Relaxed crystal structures

Rb3CuO2 (P41212), relaxed in r2SCAN+rVV10:
{"group": "P4_12_12", "cell": {"a": 6.237, "c": 14.042}, "sites": [["Cu", "4a", 1.0063, 1.0063, 0], ["Rb", "4a", 0.5695, 0.5695, 0], ["Rb", "8b", 0.0336, 0.5334, 0.1256], ["O", "8b", 0.2096, 0.8101, -0.0203]]}

K4NaCuO3 (Immm), relaxed in r2SCAN+rVV10:
{"group": "Immm", "cell": {"a": 11.648, "b": 4.481, "c": 6.794}, "sites": [["Cu", "2a", 0, 0, 0], ["Na", "2c", 0.5, 0.5, 0], ["K", "8m", 0.3449, 0, 0.263], ["O", "4e", 0.1552, 0, 0], ["O", "2b", 0, 0.5, 0.5]]}

Rb4NaCuO3 (Immm), relaxed in r2SCAN+rVV10:
{"group": "Immm", "cell": {"a": 12.427, "b": 4.555, "c": 7.236}, "sites": [["Cu", "2a", 0, 0, 0], ["Na", "2c", 0.5, 0.5, 0], ["Rb", "8m", 0.3481, 0, 0.2629], ["O", "4e", 0.1454, 0, 0], ["O", "2b", 0, 0.5, 0.5]]}

Rb4KCuO3 (Immm), relaxed in r2SCAN+rVV10:
{"group": "Immm", "cell": {"a": 11.796, "b": 5.093, "c": 7.043}, "sites": [["Cu", "2a", 0, 0, 0], ["K", "2c", 0.5, 0.5, 0], ["Rb", "8m", 0.343, 0, 0.2647], ["O", "4e", 0.1526, 0, 0], ["O", "2b", 0, 0.5, 0.5]]}

Rb5CuO3 (Immm), relaxed in r2SCAN+rVV10:
{"group": "Immm", "cell": {"a": 11.605, "b": 5.311, "c": 7.036}, "sites": [["Cu", "2a", 0, 0, 0], ["Rb", "2c", 0.5, 0.5, 0], ["Rb", "8m", 0.3413, 0, 0.2647], ["O", "4e", 0.1549, 0, 0], ["O", "2b", 0, 0.5, 0.5]]}

Cs4KCuO3 (Immm), relaxed in r2SCAN:
{"group": "Immm", "cell": {"a": 13.091, "b": 5.14, "c": 7.55}, "sites": [["Cu", "2a", 0, 0, 0], ["K", "2c", 0.5, 0.5, 0], ["Cs", "8m", 0.3504, 0, 0.2616], ["O", "4e", 0.1377, 0, 0], ["O", "2b", 0, 0.5, 0.5]]}

Rb4NaCuO3 (C2/m), relaxed in r2SCAN+rVV10:
{"group": "C2/m", "cell": {"a": 13.575, "b": 4.415, "c": 7.698, "beta": 110.48}, "sites": [["Cu", "2a", 0, 0, 0], ["Na", "2c", 0, 0, 0.5], ["Rb", "4i", 0.6465, 0, 0.3233], ["Rb", "4i", 0.6494, 0, 0.8642], ["O", "4i", 0.1405, 0, 0.1037], ["O", "2d", 0, 0.5, 0.5]]}

Rb4KCuO3 (Immm), relaxed in r2SCAN:
{"group": "Immm", "cell": {"a": 5.121, "b": 7.113, "c": 11.918}, "sites": [["Rb", "8l", 0, 0.2359, 0.3439], ["K", "2a", 0, 0, 0], ["Cu", "2d", 0.5, 0, 0.5], ["O", "2b", 0, 0.5, 0.5], ["O", "4j", 0.5, 0, 0.3486]]}

Cs4RbCuO3 (C2/m), relaxed in r2SCAN:
{"group": "C2/m", "cell": {"a": 12.186, "b": 5.611, "c": 7.765, "beta": 107.91}, "sites": [["Cu", "2a", 0, 0, 0], ["Rb", "2c", 0, 0, 0.5], ["Cs", "4i", 0.6693, 0, 0.3458], ["Cs", "4i", 0.6521, 0, 0.8526], ["O", "4i", 0.1243, 0, 0.1984], ["O", "2d", 0, 0.5, 0.5]]}

Rb9NaCu2O6 (C2/m), relaxed in r2SCAN:
{"group": "C2/m", "cell": {"a": 13.047, "b": 7.187, "c": 9.897, "beta": 112.34}, "sites": [["Cu", "2a", 0, 0, 0], ["Cu", "2c", 0, 0, 0.5], ["Na", "2b", 0, 0.5, 0], ["Rb", "2d", 0, 0.5, 0.5], ["Rb", "8j", 0.1573, 0.2373, 0.3204], ["Rb", "8j", 0.151, 0.2347, 0.8336], ["O", "4i", 0.5021, 0, 0.2245], ["O", "4i", 0.1502, 0, 0.0751], ["O", "4i", 0.1492, 0, 0.5747]]}

Rb9NaCu2O6 (C2/m), relaxed in r2SCAN+rVV10:
{"group": "C2/m", "cell": {"a": 12.904, "b": 7.105, "c": 9.857, "beta": 112.48}, "sites": [["Rb", "2a", 0, 0, 0], ["Rb", "8j", 0.1526, 0.2657, 0.3335], ["Rb", "8j", 0.158, 0.2635, 0.8216], ["Na", "2c", 0, 0, 0.5], ["Cu", "2b", 0, 0.5, 0], ["Cu", "2d", 0, 0.5, 0.5], ["O", "4i", 0.0019, 0, 0.7246], ["O", "4i", 0.3482, 0, 0.424], ["O", "4i", 0.3493, 0, 0.925]]}

Rb2CuAs (Cmcm), relaxed in r2SCAN:
{"group": "Cmcm", "cell": {"a": 10.569, "b": 7.658, "c": 6.151}, "sites": [["Rb", "8g", 0.167, 0.6512, 0.25], ["Cu", "4a", 0, 0, 0], ["As", "4c", 0, 0.2277, 0.25]]}

RbKCuP (Pnma), relaxed in r2SCAN+rVV10:
{"group": "Pnma", "cell": {"a": 13.622, "b": 5.693, "c": 5.785}, "sites": [["Cu", "4a", 0, 0, 0], ["P", "4c", 0.1124, 0.25, 0.1268], ["Rb", "4c", 0.7507, 0.25, 0.9008], ["K", "4c", 0.9266, 0.25, 0.494]]}
